Relaxed structures: I-42d MgGeP2(001) on Pm-3m BaSnO3(100)

1 cell of MgGeP2(001) on 2 of BaSnO3(100), with [100] along [011]; the film is strained by +1.5% and +1.5% in the plane and −2.1% along its normal. The learned potential PET-MAD placed the film on the substrate, for up to three pairs of terminations. DFT then relaxed up to 6 Å on each side of the interface, with the rest of the substrate held and the rest of the film rigid, and the same atoms of each slab alone.

The interface (10 Ba, 7 Ge, 7 Mg, 30 O, 14 P and 10 Sn atoms), relaxed in r2SCAN+rVV10:
78
Lattice="4.1233 4.1233 0 -4.1233 4.1233 0 0 0 51.2" pbc="T T F"
O 2.059 2.06 6.627
O 2.059 6.183 6.627
Ba -4.122 4.122 6.751
Ba 0.001 4.122 6.751
O 0 2.06 8.687
O -2.061 4.122 8.687
O 2.062 4.122 8.687
Sn -2.063 6.183 8.666
O 0 6.183 8.687
Sn 2.061 6.183 8.666
O -2.063 2.062 10.736
O 2.061 2.062 10.736
Ba -0.003 4.12 10.766
Ba 4.121 4.12 10.766
Sn -2.062 2.062 12.8
O 0 2.062 12.8
Sn 2.062 2.062 12.8
O -2.062 4.123 12.8
O 2.062 4.123 12.8
O 0 6.185 12.8
Ba 0 0 14.861
O -2.062 2.062 14.861
O 2.062 2.062 14.861
Ba 0 4.123 14.861
Sn -2.062 2.062 16.923
O 0 2.062 16.923
Sn 2.062 2.062 16.923
O -2.062 4.123 16.923
O 2.062 4.123 16.923
O 0 6.185 16.923
Ba 0 0 18.985
O -2.062 2.062 18.985
O 2.062 2.062 18.985
Ba 0 4.123 18.985
O 0.002 2.094 20.953
Sn 2.046 2.057 21.045
O -2.092 4.126 20.969
Sn -2.052 2.071 21.06
O 2.072 4.12 21.094
O -0.006 6.173 21.09
Ba -0.057 4.151 23.018
Ba 0 0.034 23.053
O -1.865 2.175 23.125
O -2.207 5.989 23.136
O 0.052 6.373 24.745
O 1.84 4.084 24.75
Sn 2.134 2.218 25.151
Sn 2.011 6.008 25.213
O -1.537 3.851 25.424
O -0.007 1.564 25.517
P -1.479 4.679 26.87
Mg 0.183 1.114 27.434
Ge 0.682 5.267 27.627
P 0.523 3.27 28.875
P 0.147 7.199 28.853
Mg -1.738 3.175 30.114
Ge 2.396 3.072 30.227
P 2.529 5.07 31.447
P -1.838 5.285 31.52
Ge 0.338 1.053 32.784
Mg 0.337 5.176 32.782
P 0.206 2.988 34.078
P 0.469 7.364 34.077
Ge -1.725 3.117 35.376
Mg 2.399 3.115 35.371
P -1.595 5.048 36.671
P 2.271 5.306 36.669
Mg 0.337 1.053 37.965
Ge 0.338 5.176 37.967
P 0.455 3.232 39.236
P 0.237 7.107 39.295
Ge 2.375 3.128 40.52
Mg -1.673 3.091 40.62
P 2.462 4.997 41.94
P -1.836 5.345 41.851
Ge 0.403 0.506 42.968
Mg 0.266 5.544 43.274
P -3.042 3.365 44.582

The strained slab of I-42d MgGeP2(001) alone (7 Ge, 7 Mg and 14 P atoms), relaxed in r2SCAN+rVV10:
28
Lattice="4.1233 4.1233 0 -4.1233 4.1233 0 0 0 32" pbc="T T F"
P -1.59 4.263 6.919
Mg 0.591 1.156 8.073
Ge -0.26 5.079 8.4
P 0.088 7.159 9.403
P 0.466 3.22 9.544
Mg -1.811 3.079 10.704
Ge 2.377 3.135 10.858
P 2.482 5.071 12.122
P -1.89 5.271 12.081
Ge 0.299 1.055 13.404
Mg 0.298 5.178 13.402
P 0.167 2.99 14.699
P 0.43 7.365 14.697
Ge -1.764 3.119 15.996
Mg 2.36 3.117 15.992
P -1.634 5.05 17.291
P 2.232 5.308 17.29
Mg 0.298 1.055 18.585
Ge 0.299 5.178 18.588
P 0.416 3.234 19.856
P 0.198 7.109 19.915
Ge 2.336 3.13 21.14
Mg -1.712 3.094 21.24
P -1.875 5.347 22.471
P 2.423 4.999 22.561
Ge 0.363 0.508 23.588
Mg 0.227 5.546 23.894
P -3.081 3.367 25.202

The interface (10 Ba, 7 Ge, 7 Mg, 30 O, 14 P and 10 Sn atoms), relaxed in r2SCAN+rVV10:
78
Lattice="4.1233 4.1233 0 -4.1233 4.1233 0 0 0 51.2" pbc="T T F"
O -0.001 2.059 6.623
Sn 2.06 2.06 6.642
O -2.059 4.122 6.623
O 2.064 4.122 6.623
O -0.001 6.182 6.623
Sn 2.06 6.184 6.642
Ba -0.002 4.12 8.614
Ba -0.002 8.243 8.614
O -2.062 6.184 8.668
O 2.062 6.184 8.668
O 0.001 2.061 10.724
O -2.059 4.122 10.725
O 2.064 4.122 10.725
Sn -2.061 6.183 10.73
O 0.001 6.184 10.724
Sn 2.062 6.183 10.73
Ba 0 0 12.785
O -2.062 2.062 12.785
O 2.062 2.062 12.785
Ba 0 4.123 12.785
Sn -2.062 2.062 14.846
O 0 2.062 14.846
Sn 2.062 2.062 14.846
O -2.062 4.123 14.846
O 2.062 4.123 14.846
O 0 6.185 14.846
Ba 0 0 16.908
O -2.062 2.062 16.908
O 2.062 2.062 16.908
Ba 0 4.123 16.908
Sn -2.062 2.062 18.969
O 0 2.062 18.969
Sn 2.062 2.062 18.969
O -2.062 4.123 18.969
O 2.062 4.123 18.969
O 0 6.185 18.969
O -2.038 2.109 21.027
Ba 0.002 4.119 21.001
Ba 4.122 4.124 20.994
O -2.084 6.125 21.062
O 2.063 4.118 23.007
Sn 2.046 6.181 23.043
Sn -2.049 6.187 23.148
O -0.001 6.184 23.074
O -0.001 2.08 23.174
O -2.072 4.11 23.241
Ba -0.077 0.079 25.08
Ba 0.002 4.109 25.14
O 1.976 5.842 25.088
O -1.951 6.27 25.282
P -2.339 2.48 26.63
Mg -1.848 6.134 27.345
Ge -0.47 2.091 27.916
P 3.152 4.128 28.838
P -1.205 4.1 28.959
Ge -3.181 3.972 30.201
Mg 0.996 4.091 30.226
P 1.069 1.833 31.47
P 0.862 6.226 31.559
Mg -1.103 1.959 32.797
Ge -1.102 6.083 32.799
P 2.889 3.894 34.094
P -0.971 4.147 34.093
Mg -3.165 4.021 35.387
Ge 0.958 4.023 35.392
P 0.831 2.089 36.685
P 1.088 5.954 36.687
Ge -1.102 1.96 37.983
Mg -1.103 6.082 37.981
P -1.203 3.89 39.31
P 3.138 4.139 39.251
Ge -3.189 4.035 40.536
Mg 1.01 3.998 40.636
P 0.847 6.251 41.867
P 1.022 1.78 41.956
Ge -1.038 5.536 42.983
Mg -1.174 2.328 43.289
P -0.359 4.272 44.597
